Relaxed crystal structures

ZnGe2F6 (Pmn21), relaxed in r2SCAN+rVV10:
{"group": "Pmn2_1", "cell": {"a": 5.599, "b": 9.709, "c": 4.692}, "sites": [["Zn", "2a", 0, 0.2473, 0], ["Ge", "2a", 0, 0.5703, 0.4983], ["Ge", "2a", 0, 0.9039, 0.01], ["F", "2a", 0, 0.0715, 0.2266], ["F", "2a", 0, 0.4259, 0.7644], ["F", "4b", 0.2348, 0.8356, 0.2617], ["F", "4b", 0.2367, 0.6596, 0.7267]]}

Ge2ClF3 (P213), relaxed in r2SCAN+rVV10:
{"group": "P2_13", "cell": {"a": 7.454}, "sites": [["Ge", "4a", 0.9439, 0.9439, 0.9439], ["Ge", "4a", 0.6038, 0.6038, 0.6038], ["Cl", "4a", 0.2708, 0.2708, 0.2708], ["F", "12b", 0.138, 0.1192, 0.8815]]}

Ge2ClF3 (P212121), relaxed in r2SCAN+rVV10:
{"group": "P2_12_12_1", "cell": {"a": 7.732, "b": 7.286, "c": 7.848}, "sites": [["Ge", "4a", 0.9216, 0.9826, 0.9197], ["Ge", "4a", 0.6173, 0.5775, 0.636], ["Cl", "4a", 0.2747, 0.2908, 0.2504], ["F", "4a", 0.1311, 0.122, 0.8709], ["F", "4a", 0.8921, 0.1504, 0.1096], ["F", "4a", 0.1314, 0.8764, 0.1381]]}

Ge2BrF3 (P212121), relaxed in r2SCAN+rVV10:
{"group": "P2_12_12_1", "cell": {"a": 7.875, "b": 7.422, "c": 8.008}, "sites": [["Ge", "4a", 0.9418, 0.9773, 0.9364], ["Ge", "4a", 0.6107, 0.5772, 0.6288], ["Br", "4a", 0.2832, 0.2966, 0.265], ["F", "4a", 0.1435, 0.1226, 0.8851], ["F", "4a", 0.9036, 0.157, 0.1106], ["F", "4a", 0.1321, 0.8842, 0.1469]]}

SnGeClF3 (P213), relaxed in r2SCAN+rVV10:
{"group": "P2_13", "cell": {"a": 7.645}, "sites": [["Sn", "4a", 0.9274, 0.9274, 0.9274], ["Ge", "4a", 0.6109, 0.6109, 0.6109], ["Cl", "4a", 0.2731, 0.2731, 0.2731], ["F", "12b", 0.1417, 0.1197, 0.8784]]}

PbGeClF3 (P213), relaxed in r2SCAN+rVV10:
{"group": "P2_13", "cell": {"a": 7.64}, "sites": [["Pb", "4a", 0.9062, 0.9062, 0.9062], ["Ge", "4a", 0.6191, 0.6191, 0.6191], ["Cl", "4a", 0.2746, 0.2746, 0.2746], ["F", "12b", 0.1361, 0.1246, 0.8665]]}

SnGeF4 (Aem2), relaxed in r2SCAN+rVV10:
{"group": "Aem2", "cell": {"a": 9.343, "b": 6.122, "c": 6.742}, "sites": [["Sn", "4c", 0.1396, 0.25, 0], ["Ge", "4c", 0.3868, 0.25, 0.4194], ["F", "4a", 0, 0, 0.1259], ["F", "4c", 0.1923, 0.25, 0.3189], ["F", "8d", 0.327, 0.0339, 0.5923]]}

SnGeF4 (P212121), relaxed in r2SCAN+rVV10:
{"group": "P2_12_12_1", "cell": {"a": 7.909, "b": 7.334, "c": 6.885}, "sites": [["Sn", "4a", 0.9263, 0.8503, 0.9875], ["Ge", "4a", 0.678, 0.654, 0.4871], ["F", "4a", 0.2245, 0.2552, 0.2695], ["F", "4a", 0.1039, 0.1142, 0.9211], ["F", "4a", 0.794, 0.0974, 0.0717], ["F", "4a", 0.1131, 0.8636, 0.1966]]}

Sn4Ge4Cl3F13 (P1), relaxed in r2SCAN+rVV10:
{"group": "P1", "cell": {"a": 7.685, "b": 7.628, "c": 7.501, "alpha": 90.06, "beta": 87.76, "gamma": 89.16}, "sites": [["Sn", "1a", 0.9274, 0.9274, 0.9274], ["Sn", "1a", 0.5955, 0.075, 0.4406], ["Sn", "1a", 0.11, 0.4382, 0.5508], ["Sn", "1a", 0.4123, 0.5682, 0.1159], ["Ge", "1a", 0.6253, 0.6065, 0.625], ["Ge", "1a", 0.8783, 0.398, 0.0993], ["Ge", "1a", 0.379, 0.1073, 0.8983], ["Ge", "1a", 0.1102, 0.9162, 0.399], ["Cl", "1a", 0.2299, 0.7368, 0.7722], ["Cl", "1a", 0.7404, 0.7822, 0.2437], ["Cl", "1a", 0.7735, 0.2221, 0.7265], ["F", "1a", 0.2936, 0.375, 0.3084], ["F", "1a", 0.1358, 0.127, 0.878], ["F", "1a", 0.8682, 0.1517, 0.1177], ["F", "1a", 0.1204, 0.9099, 0.1478], ["F", "1a", 0.3541, 0.9193, 0.3777], ["F", "1a", 0.3654, 0.3565, 0.9278], ["F", "1a", 0.9151, 0.3855, 0.3477], ["F", "1a", 0.8675, 0.6218, 0.6272], ["F", "1a", 0.6193, 0.8627, 0.6308], ["F", "1a", 0.6233, 0.6155, 0.8718], ["F", "1a", 0.6364, 0.3909, 0.1573], ["F", "1a", 0.128, 0.6705, 0.3797], ["F", "1a", 0.3869, 0.1465, 0.6507]]}

SnGeF4 (Cmce), relaxed in r2SCAN+rVV10:
{"group": "Cmce", "cell": {"a": 6.122, "b": 6.772, "c": 18.739}, "sites": [["Sn", "8f", 0, 0.3631, 0.1803], ["Ge", "8f", 0, 0.7815, 0.0583], ["F", "8e", 0.25, 0.4879, 0.25], ["F", "8f", 0, 0.6817, 0.1548], ["F", "16g", 0.2142, 0.9568, 0.0879]]}

SnGeClF3 (Aem2), relaxed in r2SCAN+rVV10:
{"group": "Aem2", "cell": {"a": 9.791, "b": 6.668, "c": 6.932}, "sites": [["Sn", "4c", 0.1796, 0.25, 0], ["Ge", "4c", 0.4042, 0.25, 0.4381], ["Cl", "4a", 0, 0, 0.158], ["F", "4c", 0.2328, 0.25, 0.3088], ["F", "8d", 0.3371, 0.0496, 0.5942]]}

Sn2Ge2ClF7 (C2), relaxed in r2SCAN+rVV10:
{"group": "C2", "cell": {"a": 6.421, "b": 6.857, "c": 9.65, "beta": 93.48}, "sites": [["Sn", "4c", 0.2091, 0, 0.1655], ["Ge", "4c", 0.2365, 0.4288, 0.395], ["Cl", "2a", 0, 0.6384, 0], ["F", "2a", 0, 0.1127, 0], ["F", "4c", 0.2144, 0.3141, 0.2133], ["F", "4c", 0.0274, 0.5986, 0.3391], ["F", "4c", 0.4378, 0.5914, 0.3271]]}

SnGeClF3 (P213), relaxed in r2SCAN+rVV10:
{"group": "P2_13", "cell": {"a": 7.555}, "sites": [["Sn", "4a", 0.0888, 0.0888, 0.0888], ["Ge", "4a", 0.446, 0.446, 0.446], ["Cl", "4a", 0.7543, 0.7543, 0.7543], ["F", "12b", 0.1162, 0.1232, 0.3746]]}
